Relaxed structures from a DFT study of these cases:
- HfCl4 adsorbed on a full inhibitor layer of butyl(dimethylamino)dimethylsilane (bound by SiMe2(nBu)(NMe2) + H* → SiC6H15* + C2H7N; 2.1 per nm²) on amorphous SiO2 with 4.1 OH per nm²
- the reaction O-H* + HfCl4 → O-HfCl3* + HCl at a full inhibitor layer of butyl(dimethylamino)dimethylsilane (bound by SiMe2(nBu)(NMe2) + H* → SiC6H15* + C2H7N; 2.1 per nm²) on amorphous SiO2 with 4.1 OH per nm²
- the reaction O-[C6H15Si]* + HfCl4 → O-HfCl3* + [C6H15Si]Cl at a full inhibitor layer of butyl(dimethylamino)dimethylsilane (bound by SiMe2(nBu)(NMe2) + H* → SiC6H15* + C2H7N; 2.1 per nm²) on amorphous SiO2 with 4.1 OH per nm²
- HfCl4 adsorbed on a full inhibitor layer of butyl(dimethylamino)dimethylsilane (bound by SiMe2(nBu)(NMe2) + H* → SiC6H15* + C2H7N; 2.1 per nm²), less one molecule per cell, on amorphous SiO2 with 4.1 OH per nm²
- the reaction O-H* + HfCl4 → O-HfCl3* + HCl at a full inhibitor layer of butyl(dimethylamino)dimethylsilane (bound by SiMe2(nBu)(NMe2) + H* → SiC6H15* + C2H7N; 2.1 per nm²), less one molecule per cell, on amorphous SiO2 with 4.1 OH per nm²
- the reaction O-[C6H15Si]* + HfCl4 → O-HfCl3* + [C6H15Si]Cl at a full inhibitor layer of butyl(dimethylamino)dimethylsilane (bound by SiMe2(nBu)(NMe2) + H* → SiC6H15* + C2H7N; 2.1 per nm²), less one molecule per cell, on amorphous SiO2 with 4.1 OH per nm²

They can include metastable forms and reference structures, such as a clean host or a free molecule. Learned potentials proposed many of the starting structures, and made any amorphous part.

A slab (C18H54O60Si32), relaxed in r2SCAN+rVV10 with the first 34 atoms held:
164
Lattice="12.0481 0 0 -0.1842 12.0409 0 0 0 30" pbc="T T F"
H 6.495 8.504 6
H 1.397 2.37 6.221
H 5.891 4.253 6.189
H 11.44 11.547 6.235
O 0.269 11.591 6.618
O 0.771 2.226 6.933
O 8.161 3.645 7.092
H 10.633 4.226 7.212
Si 6.606 3.958 7.436
Si 6.571 8.685 7.449
Si 0.771 0.764 7.654
O 7.192 10.182 7.744
H 2.94 4.14 7.884
Si 9.444 3.98 8.027
O 5.941 2.668 8.148
O 7.549 7.546 8.092
O 5.076 8.57 8.086
O 2.237 0.405 8.21
O 6.488 5.182 8.481
O 9.145 0.083 8.704
O 11.695 0.874 8.784
O 9.067 5.368 8.81
O 3.884 10.753 8.875
O 9.703 2.679 8.951
Si 7.654 6.183 8.968
Si 7.948 10.878 9.001
Si 3.326 0.06 9.346
Si 10.2 1.178 9.301
Si 4.285 9.267 9.312
O 8.806 9.659 9.647
O 2.968 8.441 9.835
O 6.863 11.426 10.101
O 5.329 9.28 10.562
O 2.308 11.819 10.685
Si 3.022 4.301 9.332
O 3.026 5.895 9.477
O 4.476 1.162 9.663
Si 5.37 2.512 9.668
O 4.388 3.742 9.993
O 1.806 3.609 10.152
O 7.309 6.462 10.52
Si 2.848 7.027 10.585
O 6.555 2.624 10.79
O 10.34 1.07 10.9
Si 9.187 9.474 11.218
O 1.401 6.803 11.283
O 11.734 3.242 11.537
O 10.666 10.023 11.473
O 4.123 7.044 11.601
Si 1.3 3.32 11.665
O 9.003 7.964 11.741
Si 7.094 11.488 11.707
Si 10.489 2.305 11.935
O 9.073 3.152 11.852
Si 4.963 8.411 11.922
O 7.981 0.85 12.021
Si 7.609 2.412 12.007
Si 7.651 7.09 11.964
Si 2.005 0.304 12.131
O 8.15 10.342 12.11
O 1.98 1.938 12.206
O 0.306 11.855 12.319
O 6.404 7.988 12.515
O 1.651 4.59 12.641
Si 1.134 6.137 12.745
O 5.855 11.366 12.738
Si 11.432 10.619 12.763
O 3.986 9.288 12.857
O 7.919 5.959 13.063
O 0.317 9.392 13.244
O 11.661 6.185 13.317
O 2.728 11.632 13.272
O 10.78 1.789 13.424
O 7.095 2.749 13.499
H 9.327 3.906 13.594
O 1.914 7.174 13.741
H 3.737 4.05 13.905
O 10.375 11.218 13.855
H 4.516 2.469 13.959
Si 3.365 10.299 13.96
Si 1.141 8.503 14.321
H 7.907 10.237 14.306
Si 5.951 11.315 14.397
Si 10.308 0.677 14.505
O 9.306 4.267 14.49
Si 8.547 5.699 14.535
C 4.119 3.276 14.574
O 8.752 0.99 14.787
Si 7.394 1.885 14.878
H 2.267 2.238 14.933
Si 11.244 6.567 14.872
O 9.648 6.853 14.887
O 2.285 9.496 14.874
O 7.129 10.314 14.87
O 4.548 10.743 14.948
O 6.237 0.761 14.99
H 5.414 7.935 15
H 4.954 3.706 15.135
H 4.493 6.429 15.183
O 0.01 7.924 15.327
C 3.029 2.776 15.508
H 2.03 4.656 15.52
O 7.424 5.627 15.68
C 5.035 7.21 15.724
O 11.162 0.801 15.848
O 11.668 5.391 15.849
H 7.44 3.761 16.086
H 1.357 11.532 16.068
H 3.447 2.049 16.216
O 7.311 2.807 16.186
C 2.346 3.911 16.261
H 10.609 9.714 16.289
H 4.322 7.736 16.365
H 0.576 2.704 16.521
H 7.873 8.533 16.635
Si 6.451 6.524 16.712
H 3.072 4.422 16.905
H 9.261 10.585 17.032
C 1.135 3.458 17.089
C 10.327 10.355 17.126
C 1.117 11.627 17.133
Si 11.32 11.929 17.205
Si -0.058 4.857 17.38
C 7.483 7.892 17.428
H 1.816 0.498 17.46
H 9.879 3.586 17.516
H 5.38 4.482 17.539
H 1.17 9.503 17.562
H 2.731 10.287 17.631
H 1.641 6.597 17.85
C 1.675 10.419 17.892
H 1.456 2.971 18.015
C 5.893 5.321 18.022
H 8.33 7.505 18
H 10.452 9.772 18.042
C 10.355 4.364 18.119
H 9.686 5.23 18.136
H 6.89 8.526 18.092
C 0.714 6.267 18.328
H 0.041 7.128 18.367
H 6.786 4.887 18.493
H 9.919 1.173 18.593
H 4.075 6.323 18.64
C 10.966 0.875 18.688
H 11.563 1.779 18.811
H 4.267 3.216 19.074
H 10.443 3.994 19.142
C 5.003 5.956 19.097
H 2.837 4.197 19.39
H 0.952 5.98 19.356
C 1.555 10.536 19.407
H 5.503 6.838 19.512
H 11.064 0.283 19.601
H 0.497 10.557 19.694
H 1.973 11.498 19.726
C 3.774 3.839 19.823
H 1.84 8.433 19.845
H 3.323 9.384 19.893
C 2.257 9.399 20.136
C 4.646 5.013 20.247
H 3.528 3.2 20.673
H 5.572 4.643 20.701
H 4.128 5.584 21.024
H 2.163 9.493 21.219

A slab (C18H54O60Si32), relaxed in r2SCAN+rVV10 with the first 34 atoms held:
164
Lattice="12.0481 0 0 -0.1842 12.0409 0 0 0 30" pbc="T T F"
H 6.495 8.504 6
H 1.397 2.37 6.221
H 5.891 4.253 6.189
H 11.44 11.547 6.236
O 0.269 11.591 6.618
O 0.771 2.226 6.933
O 8.161 3.645 7.092
H 10.633 4.226 7.212
Si 6.606 3.958 7.436
Si 6.571 8.685 7.449
Si 0.771 0.764 7.654
O 7.192 10.182 7.744
H 2.94 4.14 7.884
Si 9.444 3.98 8.027
O 5.941 2.668 8.148
O 7.549 7.546 8.092
O 5.076 8.57 8.086
O 2.237 0.405 8.21
O 6.488 5.182 8.481
O 9.145 0.083 8.704
O 11.695 0.874 8.784
O 9.067 5.368 8.81
O 3.884 10.753 8.875
O 9.703 2.679 8.951
Si 7.654 6.183 8.968
Si 7.948 10.878 9.001
Si 3.326 0.06 9.346
Si 10.2 1.178 9.301
Si 4.285 9.267 9.312
O 8.806 9.659 9.647
O 2.968 8.441 9.835
O 6.863 11.426 10.101
O 5.329 9.28 10.562
O 2.308 11.819 10.685
Si 3.021 4.303 9.333
O 3.021 5.896 9.482
O 4.475 1.162 9.663
Si 5.369 2.513 9.668
O 4.388 3.744 9.992
O 1.806 3.609 10.152
O 7.309 6.462 10.52
Si 2.846 7.029 10.589
O 6.555 2.626 10.791
O 10.342 1.072 10.9
Si 9.189 9.473 11.217
O 1.401 6.809 11.295
O 11.734 3.249 11.536
O 10.669 10.019 11.468
O 4.123 7.046 11.602
Si 1.3 3.323 11.666
O 9.004 7.963 11.741
Si 7.096 11.487 11.708
Si 10.491 2.308 11.933
O 9.074 3.153 11.852
Si 4.962 8.414 11.923
O 7.983 0.85 12.017
Si 7.61 2.411 12.006
Si 7.65 7.091 11.965
Si 2.006 0.306 12.13
O 8.154 10.343 12.11
O 1.978 1.94 12.206
O 0.307 11.855 12.314
O 6.403 7.99 12.515
O 1.653 4.591 12.643
O 5.86 11.366 12.741
Si 1.137 6.138 12.756
Si 11.438 10.616 12.756
O 3.984 9.291 12.857
O 7.916 5.962 13.066
O 0.328 9.39 13.231
O 11.669 6.18 13.34
O 2.731 11.637 13.271
O 10.787 1.789 13.419
O 7.097 2.744 13.501
H 9.334 3.916 13.582
O 1.916 7.175 13.755
O 10.381 11.214 13.849
H 3.716 3.965 13.901
H 4.45 2.361 13.972
Si 3.366 10.305 13.961
Si 1.142 8.509 14.321
H 7.909 10.226 14.313
Si 5.956 11.309 14.401
Si 10.318 0.674 14.497
O 9.325 4.277 14.479
Si 8.555 5.702 14.534
C 4.077 3.187 14.578
O 8.761 0.981 14.779
Si 7.404 1.878 14.877
Si 11.243 6.581 14.889
O 9.647 6.865 14.886
O 2.285 9.502 14.877
O 7.128 10.3 14.871
O 4.549 10.743 14.948
O 6.249 0.753 14.997
H 2.188 2.218 14.964
H 5.406 7.92 15.008
H 4.925 3.598 15.133
H 4.528 6.381 15.104
O 0.004 7.948 15.328
C 2.977 2.735 15.524
H 2.023 4.636 15.514
O 7.44 5.617 15.685
C 5.026 7.157 15.691
O 11.178 0.797 15.836
O 11.655 5.423 15.894
H 7.462 3.755 16.078
H 3.375 2.004 16.238
O 7.331 2.801 16.183
C 2.345 3.905 16.267
H 4.274 7.637 16.324
H 10.455 9.738 16.337
H 1.234 11.067 16.376
H 0.559 2.748 16.641
Si 6.427 6.478 16.706
H 7.801 8.523 16.711
H 3.105 4.419 16.868
H 9.082 10.688 16.92
C 10.124 10.422 17.122
C 1.154 3.514 17.154
Si 11.189 11.947 17.236
C 0.954 11.534 17.327
H 1.706 0.432 17.37
Si 0.022 4.965 17.428
H 5.287 4.448 17.458
C 7.406 7.855 17.478
H 3.035 9.692 17.495
H 1.767 6.713 17.647
H 9.945 3.763 17.8
C 5.845 5.24 17.972
H 1.498 3.064 18.091
H 8.244 7.478 18.069
H 6.773 8.456 18.136
H 10.136 9.871 18.066
C 0.916 6.382 18.248
C 10.48 4.568 18.308
H 9.831 5.448 18.31
H 6.715 4.74 18.416
H 0.259 7.243 18.391
C 2.843 10.224 18.433
H 3.456 11.131 18.393
H 0.763 9.704 18.47
C 1.369 10.618 18.481
H 9.779 1.26 18.555
H 4.187 6.476 18.646
C 10.819 0.945 18.674
H 11.431 1.841 18.784
C 4.984 5.857 19.079
H 1.296 6.081 19.228
H 10.636 4.27 19.347
H 3.641 4.217 19.412
H 1.161 11.108 19.44
H 10.889 0.375 19.604
H 4.307 9.069 19.558
C 3.258 9.364 19.618
H 5.595 6.54 19.681
H 2.659 8.45 19.664
C 4.345 4.82 19.998
H 5.118 4.127 20.348
H 3.116 9.898 20.561
H 2.888 6.175 20.866
C 3.636 5.447 21.19
H 3.131 4.698 21.802
H 4.345 5.978 21.83

A slab (C18Cl4H54HfO60Si32), relaxed in r2SCAN+rVV10 with the first 34 atoms held:
169
Lattice="12.0481 0 0 -0.1842 12.0409 0 0 0 30" pbc="T T F"
H 6.495 8.504 6
H 1.397 2.37 6.221
H 5.891 4.253 6.189
H 11.44 11.547 6.236
O 0.269 11.591 6.618
O 0.771 2.226 6.933
O 8.161 3.645 7.092
H 10.633 4.226 7.212
Si 6.606 3.958 7.436
Si 6.571 8.685 7.449
Si 0.771 0.764 7.654
O 7.192 10.182 7.744
H 2.94 4.14 7.884
Si 9.444 3.98 8.027
O 5.941 2.668 8.148
O 7.549 7.546 8.092
O 5.076 8.57 8.086
O 2.237 0.405 8.21
O 6.488 5.182 8.481
O 9.145 0.083 8.704
O 11.695 0.874 8.784
O 9.067 5.368 8.81
O 3.884 10.753 8.875
O 9.703 2.679 8.951
Si 7.654 6.183 8.968
Si 7.948 10.878 9.001
Si 3.326 0.06 9.346
Si 10.2 1.178 9.301
Si 4.285 9.267 9.312
O 8.806 9.659 9.647
O 2.968 8.441 9.835
O 6.863 11.426 10.101
O 5.329 9.28 10.562
O 2.308 11.819 10.685
Si 3.012 4.308 9.331
O 2.992 5.9 9.49
O 4.473 1.166 9.664
Si 5.364 2.52 9.668
O 4.381 3.751 9.988
O 1.793 3.61 10.139
O 7.324 6.459 10.523
Si 2.827 7.034 10.6
O 6.547 2.638 10.794
O 10.329 1.076 10.906
Si 9.191 9.493 11.219
O 1.382 6.816 11.317
O 11.739 3.242 11.543
O 10.656 10.074 11.478
O 4.116 7.042 11.601
Si 1.305 3.329 11.658
O 9.013 7.983 11.744
Si 7.087 11.495 11.701
O 9.073 3.17 11.821
Si 10.479 2.321 11.931
Si 4.966 8.404 11.922
Si 7.613 2.441 12.003
Si 7.673 7.087 11.963
Si 2.012 0.322 12.126
O 7.94 0.865 12.058
O 8.155 10.362 12.11
O 2.002 1.954 12.189
O 0.301 11.913 12.331
O 6.408 7.961 12.516
O 1.659 4.598 12.632
O 5.826 11.314 12.686
Si 1.136 6.138 12.786
Si 11.425 10.674 12.767
O 3.981 9.277 12.854
O 8.001 5.948 13.049
O 0.328 9.443 13.205
O 2.744 11.646 13.254
O 10.731 1.846 13.446
O 7.156 2.825 13.504
H 3.864 4.135 13.509
O 11.7 6.107 13.457
H 4.547 2.509 13.59
O 1.906 7.215 13.749
H 9.36 3.822 13.902
Si 3.37 10.31 13.944
O 10.374 11.271 13.874
C 4.234 3.365 14.189
Si 1.135 8.559 14.297
H 7.926 10.278 14.259
Si 5.943 11.305 14.341
Si 10.303 0.723 14.548
Si 8.507 5.811 14.58
H 2.322 2.506 14.73
H 5.117 3.772 14.686
O 9.249 4.337 14.711
O 6.189 0.781 14.838
O 8.751 1.076 14.849
O 7.155 10.361 14.831
Si 7.342 1.902 14.855
O 9.674 6.892 14.908
O 2.276 9.54 14.861
O 4.559 10.738 14.928
Si 11.268 6.621 14.978
H 5.502 8.268 15.124
C 3.185 2.976 15.216
H 2.342 4.928 15.271
O -0.014 8.029 15.298
H 4.49 6.86 15.494
O 7.338 5.906 15.642
H 1.61 11.97 15.79
O 11.176 0.867 15.871
H 3.6 2.229 15.9
C 5.134 7.63 15.93
C 2.707 4.188 15.998
H 9.453 3.812 16.106
O 11.665 5.596 16.137
O 7.138 2.779 16.174
H 11.069 9.848 16.447
H 3.566 4.666 16.484
H 2.329 7.108 16.513
H 4.53 8.254 16.593
H 8.178 8.75 16.561
H 0.9 3.183 16.651
Si 6.593 6.868 16.783
C 1.66 0.053 16.872
C 1.627 3.905 17.048
H 2.064 1.047 17.097
Si 11.867 0.104 17.199
C 10.932 10.451 17.345
H 3.339 11.085 17.26
Si 0.681 5.463 17.434
C 7.808 8.138 17.384
H 1.949 10.034 17.356
Cl 9.583 3.572 17.451
C 1.816 6.941 17.46
H 9.86 10.524 17.541
C 2.303 11.037 17.616
H 1.271 7.852 17.72
H 2.065 3.446 17.94
H 5.263 5.098 17.859
H 8.666 7.667 17.874
Cl 7.801 0.147 18.056
Hf 7.225 2.388 18.097
H 7.339 8.812 18.105
C 6.084 5.745 18.187
H 2.587 6.785 18.219
H 11.38 9.902 18.179
H 6.945 5.096 18.424
Cl 4.936 2.252 18.548
H 11.894 2.115 18.649
C 11.507 1.098 18.728
H 10.442 1.15 18.955
H 10.986 6.162 19.049
C 11.809 5.443 19.051
C 2.314 11.179 19.133
H 4.994 7.313 19.217
H 11.401 4.471 19.323
H 3.551 4.757 19.345
H 2.75 0.169 19.403
H 4.321 10.422 19.429
C 5.706 6.513 19.464
H 3.066 9.184 19.522
H 1.311 10.991 19.536
H 12.002 0.626 19.581
H 0.456 5.744 19.841
H 6.601 7.016 19.841
C 3.305 10.22 19.78
Cl 8.028 3.13 20.208
C 3.665 5.241 20.318
H 3.01 6.117 20.34
C 5.109 5.647 20.576
H 5.731 4.756 20.704
H 3.304 10.303 20.868
H 3.307 4.539 21.073
H 5.16 6.197 21.52

A slab (C18Cl3H53HfO60Si32), relaxed in r2SCAN+rVV10 with the first 34 atoms held:
167
Lattice="12.0481 0 0 -0.1842 12.0409 0 0 0 30" pbc="T T F"
H 6.495 8.504 6
H 1.397 2.37 6.221
H 5.891 4.253 6.189
H 11.44 11.547 6.235
O 0.269 11.591 6.618
O 0.771 2.226 6.933
O 8.161 3.645 7.092
H 10.633 4.226 7.212
Si 6.606 3.958 7.436
Si 6.571 8.685 7.449
Si 0.771 0.764 7.654
O 7.192 10.182 7.744
H 2.94 4.14 7.884
Si 9.444 3.98 8.027
O 5.941 2.668 8.148
O 7.549 7.546 8.092
O 5.076 8.57 8.086
O 2.237 0.405 8.21
O 6.488 5.182 8.481
O 9.145 0.083 8.704
O 11.695 0.874 8.784
O 9.067 5.368 8.81
O 3.884 10.753 8.875
O 9.703 2.679 8.951
Si 7.654 6.183 8.968
Si 7.948 10.878 9.001
Si 3.326 0.06 9.346
Si 10.2 1.178 9.301
Si 4.285 9.267 9.312
O 8.806 9.659 9.647
O 2.968 8.441 9.835
O 6.863 11.426 10.101
O 5.329 9.28 10.562
O 2.308 11.819 10.685
Si 3.015 4.3 9.326
O 3.034 5.896 9.46
O 4.474 1.16 9.66
Si 5.363 2.514 9.67
O 4.375 3.739 9.992
O 1.789 3.616 10.137
O 7.297 6.469 10.51
Si 2.854 7.022 10.57
O 6.519 2.625 10.819
O 10.325 1.085 10.905
Si 9.167 9.471 11.223
O 1.399 6.798 11.251
O 11.71 3.259 11.523
O 10.642 10.025 11.489
Si 1.274 3.319 11.645
O 4.123 7.037 11.593
Si 7.079 11.503 11.705
O 9.034 3.168 11.775
O 8.986 7.964 11.754
Si 10.441 2.349 11.925
Si 4.973 8.397 11.921
Si 7.597 2.448 12.022
Si 7.655 7.051 11.966
Si 1.988 0.302 12.122
O 7.933 0.868 12.076
O 8.133 10.352 12.112
O 1.957 1.937 12.188
O 0.291 11.853 12.313
O 6.403 7.945 12.529
O 1.635 4.585 12.625
Si 1.122 6.132 12.706
O 5.815 11.346 12.701
Si 11.411 10.63 12.771
O 3.995 9.27 12.866
O 7.964 5.866 12.997
O 11.639 6.193 13.252
O 0.28 9.393 13.264
O 2.706 11.618 13.262
O 10.746 1.825 13.415
O 7.11 2.807 13.532
H 4.5 2.811 13.738
O 1.895 7.165 13.712
H 3.898 4.462 13.888
Si 3.35 10.289 13.949
O 10.371 11.246 13.871
H 7.83 10.19 14.201
Si 1.126 8.488 14.306
Si 5.919 11.324 14.354
Si 10.314 0.711 14.503
C 4.16 3.563 14.451
Si 8.465 5.687 14.531
H 2.176 2.73 14.61
O 9.156 4.218 14.684
O 8.762 1.02 14.834
Si 11.206 6.562 14.797
O 9.615 6.826 14.828
O 7.118 10.353 14.83
O 6.205 0.79 14.906
Si 7.398 1.894 14.861
O 2.272 9.476 14.858
O 4.522 10.767 14.937
H 5.008 3.82 15.092
H 10.008 4.209 15.142
C 2.984 3.059 15.271
O 0.001 7.873 15.308
H 5.245 8.231 15.251
O 7.228 5.875 15.515
H 2.132 4.983 15.588
H 4.315 6.756 15.563
O 11.564 5.309 15.739
O 11.187 0.87 15.834
H 3.281 2.177 15.846
H 1.494 11.737 15.904
C 4.964 7.508 16.02
C 2.431 4.125 16.206
O 7.251 2.654 16.295
H 10.851 9.757 16.292
H 0.737 2.82 16.537
H 7.963 8.705 16.579
Si 6.496 6.732 16.726
H 4.386 8.047 16.776
H 3.229 4.501 16.855
C 1.299 11.816 16.981
C 1.254 3.632 17.065
C 10.59 10.389 17.143
H 9.511 10.561 17.114
Si 11.496 12.014 17.158
H 1.962 0.713 17.288
Si -0.019 4.962 17.31
C 7.689 8.003 17.368
H 1.496 9.698 17.402
H 3.01 10.572 17.397
H 10.035 3.544 17.626
H 1.605 6.811 17.644
H 5.176 4.942 17.746
H 8.607 7.542 17.746
C 1.961 10.642 17.71
Hf 6.682 1.956 17.995
H 1.61 3.205 18.008
Cl 6.995 11.742 17.996
C 10.466 4.404 18.146
H 9.72 5.205 18.133
C 6.046 5.52 18.08
C 0.669 6.493 18.112
H -0.033 7.329 18.053
H 10.803 9.821 18.053
H 6.883 4.817 18.197
H 7.248 8.582 18.183
Cl 4.402 2.095 18.409
C 11.21 0.926 18.684
H 10.137 1.131 18.714
H 11.738 1.878 18.746
H 3.367 4.833 19.101
H 10.614 4.111 19.186
H 0.874 6.297 19.167
C 1.915 10.736 19.23
H 5.195 7.126 19.271
C 5.769 6.202 19.429
H 2.291 11.716 19.547
H 11.456 0.352 19.58
H 2.37 8.646 19.571
H 3.782 9.703 19.595
H 0.876 10.679 19.577
Cl 7.885 2.771 19.808
H 6.726 6.517 19.858
C 2.731 9.629 19.886
C 3.528 5.223 20.109
H 3.051 6.205 20.164
C 5.01 5.339 20.438
H 5.466 4.346 20.484
H 3.014 4.556 20.804
H 2.681 9.672 20.975
H 5.119 5.774 21.437

A slab (C18Cl4H54HfO60Si32), relaxed in r2SCAN+rVV10 with the first 34 atoms held:
169
Lattice="12.0481 0 0 -0.1842 12.0409 0 0 0 30" pbc="T T F"
H 6.495 8.504 6
H 1.397 2.37 6.221
H 5.891 4.253 6.189
H 11.44 11.547 6.236
O 0.269 11.591 6.618
O 0.771 2.226 6.933
O 8.161 3.645 7.092
H 10.633 4.226 7.212
Si 6.606 3.958 7.436
Si 6.571 8.685 7.449
Si 0.771 0.764 7.654
O 7.192 10.182 7.744
H 2.94 4.14 7.884
Si 9.444 3.98 8.027
O 5.941 2.668 8.148
O 7.549 7.546 8.092
O 5.076 8.57 8.086
O 2.237 0.405 8.21
O 6.488 5.182 8.481
O 9.145 0.083 8.704
O 11.695 0.874 8.784
O 9.067 5.368 8.81
O 3.884 10.753 8.875
O 9.703 2.679 8.951
Si 7.654 6.183 8.968
Si 7.948 10.878 9.001
Si 3.326 0.06 9.346
Si 10.2 1.178 9.301
Si 4.285 9.267 9.312
O 8.806 9.659 9.647
O 2.968 8.441 9.835
O 6.863 11.426 10.101
O 5.329 9.28 10.562
O 2.308 11.819 10.685
Si 2.974 4.314 9.336
O 2.98 5.906 9.498
O 4.48 1.169 9.674
Si 5.354 2.541 9.669
O 4.34 3.746 9.982
O 1.752 3.634 10.166
O 7.351 6.456 10.535
Si 2.827 7.039 10.614
O 6.531 2.772 10.796
O 10.393 1.11 10.901
Si 9.215 9.51 11.213
O 1.404 6.788 11.364
O 10.715 10.037 11.407
O 4.117 7.064 11.615
O 11.779 3.235 11.724
Si 1.347 3.34 11.713
Si 7.133 11.54 11.697
O 7.995 0.939 11.777
O 9.021 8.008 11.754
Si 7.639 2.48 11.945
O 9.12 3.202 11.881
Si 4.981 8.417 11.926
Si 10.502 2.295 11.996
Si 7.685 7.108 11.974
Si 2.042 0.343 12.117
O 8.221 10.424 12.108
O 2.074 1.968 12.207
O 0.327 11.932 12.291
O 6.421 7.987 12.51
O 1.779 4.588 12.679
Si 11.567 10.593 12.657
O 5.93 11.466 12.775
Si 1.228 6.116 12.85
O 4.051 9.319 12.886
O 0.567 9.406 12.975
O 7.985 6.011 13.109
O 2.774 11.665 13.229
O 10.681 1.688 13.486
O 7.171 2.668 13.495
O 11.82 6.046 13.575
O 2.007 7.226 13.769
H 9.351 4.025 13.881
Si 3.394 10.352 13.945
O 10.587 11.051 13.876
H 4.04 3.943 14.06
H 4.584 5.614 14.23
Si 1.221 8.59 14.217
O 8.574 0.465 14.261
Si 10.194 0.437 14.418
Si 5.954 11.322 14.434
H 7.875 10.223 14.472
H 5.681 4.292 14.61
Si 8.539 5.927 14.637
Si 7.53 1.635 14.715
O 9.2 4.423 14.749
C 4.644 4.616 14.675
O 9.751 6.978 14.858
O 2.299 9.59 14.864
O 7.005 10.184 14.878
H 1.7 1.205 14.992
Si 11.334 6.715 15.017
O 4.523 10.83 14.965
O 6.222 0.78 15.067
O -0.004 8.178 15.165
H 5.4 8.082 15.412
H 3.367 1.1 15.586
H 2.51 2.648 15.594
H 2.068 4.7 15.567
C 2.396 1.577 15.748
H 8.566 3.298 15.728
O 7.432 6.116 15.756
H 2.798 6.258 15.844
O 10.515 0.647 15.964
O 8.204 2.405 15.984
C 4.151 4.638 16.115
C 2.756 5.236 16.235
O 11.742 5.873 16.318
H 4.169 3.627 16.537
C 5.414 7.976 16.499
H 8.586 8.989 16.55
H 4.836 5.224 16.731
H 0.143 11.269 16.726
H 4.523 7.422 16.801
H 5.343 8.98 16.92
Si 6.987 7.123 17.028
H 1.813 10.832 17.082
H 1.724 8.323 17.255
Si 1.714 1.156 17.417
C 8.378 8.311 17.377
C 0.966 11.436 17.422
Hf 9.64 1.253 17.644
Cl 0.047 2.534 17.558
C 2.178 5.245 17.649
H 9.293 7.761 17.613
Si 0.545 6.163 17.747
Cl 7.588 11.887 17.685
H 0.082 8.623 17.827
H 3.884 11.454 17.82
C 0.951 7.973 17.943
H 2.091 4.227 18.034
H 8.129 8.927 18.246
H 6.284 5.101 18.272
H 2.873 5.762 18.326
H 0.665 11.079 18.403
C 6.738 6.061 18.542
H 5.252 0.44 18.592
H 3.514 2.321 18.639
Cl 9.017 3.272 18.707
C 4.276 11.755 18.8
C 2.738 1.6 18.922
H 7.729 5.811 18.935
H 5.664 10.087 18.928
H 1.335 8.111 18.959
H 11.322 4.613 19.245
C 11.55 5.675 19.2
H 10.602 6.219 19.209
H 4.934 7.055 19.205
Cl 10.615 0.111 19.449
C 4.858 10.539 19.506
C 3.374 0.392 19.623
H 2.076 2.126 19.618
C 5.899 6.748 19.625
H 4.091 9.776 19.669
H 6.392 7.674 19.946
H 2.414 11.705 19.884
H 0.039 5.945 20.115
H 5.102 4.974 20.54
H 5.268 10.814 20.481
H 3.809 0.72 20.573
C 5.644 5.874 20.854
H 7.555 4.838 20.978
H 4.98 6.413 21.537
C 6.915 5.475 21.591
H 7.494 6.358 21.873
H 6.685 4.924 22.505
